Relaxed point defects in MoSe2 (P63/mmc)

Each is one defect in a periodic cell, named by the atoms that it adds and removes. Nearby atoms may have rearranged, and its site needn't be the most stable one. Unless it was free, the lattice is the bulk crystal's, which may come from another functional.

Mo in place of one Se atom (Mo19Se35, charge -2), relaxed in r2SCAN+rVV10:
54
Lattice="9.9276 0 0 4.9638 8.5976 0 0 0 13.2232" pbc="T T T"
Mo 9.801 1.782 1.63
Se 3.304 1.901 1.561
Se 6.681 1.948 1.564
Se 4.977 4.793 1.605
Se 8.295 4.783 1.586
Se 11.571 4.785 1.562
Se 6.624 7.675 1.597
Se 9.965 7.664 1.566
Se 13.307 7.7 1.585
Mo 11.4 2.769 3.085
Mo 6.648 0.028 3.226
Mo 4.989 2.865 3.244
Mo 9.927 5.76 3.224
Mo 8.303 8.575 3.229
Mo 8.242 2.945 3.291
Mo 6.648 5.75 3.265
Mo 13.241 5.761 3.252
Mo 5.024 8.497 3.347
Se 3.308 1.921 4.858
Se 6.608 1.909 4.927
Se 9.926 1.916 4.939
Se 4.964 4.779 4.891
Se 11.588 4.777 4.874
Se 13.208 7.64 4.946
Se 9.966 7.66 4.89
Se 8.3 4.833 4.961
Se 6.707 7.627 4.983
Se 1.644 0.95 8.312
Se 4.95 0.943 8.304
Se 8.261 0.947 8.315
Se 3.299 3.813 8.31
Se 6.604 3.813 8.305
Se 9.917 3.809 8.309
Se 4.953 6.685 8.306
Se 8.278 6.683 8.321
Se 11.56 6.686 8.312
Mo 3.304 0.006 9.979
Mo 6.601 0.005 9.979
Mo 4.957 2.842 9.966
Mo 8.269 2.86 9.974
Mo 11.566 2.858 9.975
Mo 6.608 5.733 9.963
Mo 9.928 5.714 9.981
Mo 13.227 5.74 9.964
Mo 14.886 8.595 9.972
Se 4.953 0.952 11.647
Se 3.305 3.818 11.617
Se 6.602 3.818 11.617
Se 4.955 6.677 11.62
Se 8.262 6.68 11.623
Se 11.575 6.684 11.63
Se 1.615 0.962 11.654
Se 8.288 0.964 11.657
Se 9.915 3.786 11.655

Mo in place of one Se atom (Mo19Se35, charge +1, atomic moments summing to 0.9 μB), loosely relaxed in r2SCAN+rVV10:
54
Lattice="9.9276 0 0 4.9638 8.5976 0 0 0 13.2232" pbc="T T T"
Mo 9.262 1.528 1.406
Se 3.196 1.886 1.544
Se 6.618 1.917 1.507
Se 11.492 4.709 1.543
Se 13.232 7.658 1.508
Se 4.938 4.775 1.556
Se 8.263 4.754 1.59
Se 9.9 7.639 1.557
Se 6.581 7.667 1.59
Mo 6.598 0.002 3.185
Mo 11.379 2.76 3.162
Mo 4.907 2.861 3.196
Mo 6.583 5.722 3.241
Mo 9.894 5.727 3.216
Mo 13.193 5.7 3.196
Mo 8.243 8.586 3.216
Mo 8.222 2.887 3.3
Mo 4.95 8.556 3.306
Se 3.214 1.926 4.824
Se 11.539 4.702 4.825
Se 6.539 1.894 4.881
Se 4.904 4.753 4.866
Se 8.259 4.823 4.936
Se 6.646 7.62 4.939
Se 13.169 7.599 4.881
Se 9.923 7.651 4.861
Se 9.857 1.882 4.952
Se 1.711 0.976 8.313
Se 5.027 0.969 8.327
Se 8.321 0.978 8.338
Se 3.358 3.846 8.301
Se 6.671 3.843 8.303
Se 9.978 3.853 8.313
Se 5.013 6.715 8.303
Se 8.333 6.717 8.317
Se 11.628 6.728 8.327
Mo 0.064 0.026 9.974
Mo 3.366 0.031 9.982
Mo 6.682 0.034 10.01
Mo 1.709 2.894 9.963
Mo 5.019 2.894 9.963
Mo 8.332 2.904 9.974
Mo 3.364 5.76 9.962
Mo 6.673 5.76 9.957
Mo 9.985 5.759 9.982
Se 1.699 0.989 11.628
Se 5.01 0.99 11.632
Se 3.361 3.846 11.612
Se 9.984 3.835 11.631
Se 6.664 3.854 11.613
Se 5.019 6.701 11.613
Se 8.315 6.706 11.624
Se 11.64 6.702 11.632
Se 8.379 1.011 11.674

Mo in place of one Se atom (Mo19Se35, charge -1, atomic moments summing to 2.6 μB), loosely relaxed in r2SCAN+rVV10:
54
Lattice="9.9276 0 0 4.9638 8.5976 0 0 0 13.2232" pbc="T T T"
Mo 9.993 1.866 1.24
Se 3.28 1.912 1.578
Se 6.691 1.915 1.579
Se 8.33 4.73 1.579
Se 11.567 4.746 1.58
Se 4.984 4.792 1.565
Se 6.601 7.728 1.586
Se 9.942 7.653 1.584
Se 13.281 7.715 1.589
Mo 3.328 0.007 3.238
Mo 6.626 0.006 3.233
Mo 4.981 2.875 3.224
Mo 3.324 5.739 3.224
Mo 6.636 5.738 3.22
Mo 9.94 5.74 3.232
Mo 0.02 0.026 3.286
Mo 11.564 2.846 3.254
Mo 8.325 2.854 3.257
Se 3.34 1.92 4.896
Se 6.632 1.917 4.89
Se 9.95 1.922 4.929
Se 4.985 4.789 4.867
Se 8.289 4.79 4.889
Se 11.6 4.793 4.893
Se 6.655 7.637 4.903
Se 9.945 7.648 4.893
Se 13.233 7.641 4.902
Se 1.637 0.941 8.335
Se 4.94 0.934 8.346
Se 8.241 0.941 8.337
Se 3.287 3.812 8.325
Se 6.591 3.811 8.324
Se 9.903 3.819 8.335
Se 4.938 6.675 8.324
Se 8.258 6.683 8.344
Se 11.548 6.685 8.345
Mo 4.942 2.855 9.988
Mo 8.251 2.859 9.985
Mo 11.56 2.858 9.984
Mo 6.597 5.724 9.985
Mo 9.909 5.721 10.01
Mo 13.213 5.727 9.988
Mo 8.249 8.594 10.011
Mo 11.563 8.593 10.015
Mo 14.87 8.589 9.985
Se 3.285 3.811 11.637
Se 6.593 3.812 11.638
Se 4.941 6.673 11.638
Se 1.597 0.965 11.665
Se 4.938 0.952 11.661
Se 8.281 0.963 11.667
Se 9.903 3.778 11.661
Se 8.24 6.672 11.654
Se 11.564 6.672 11.659
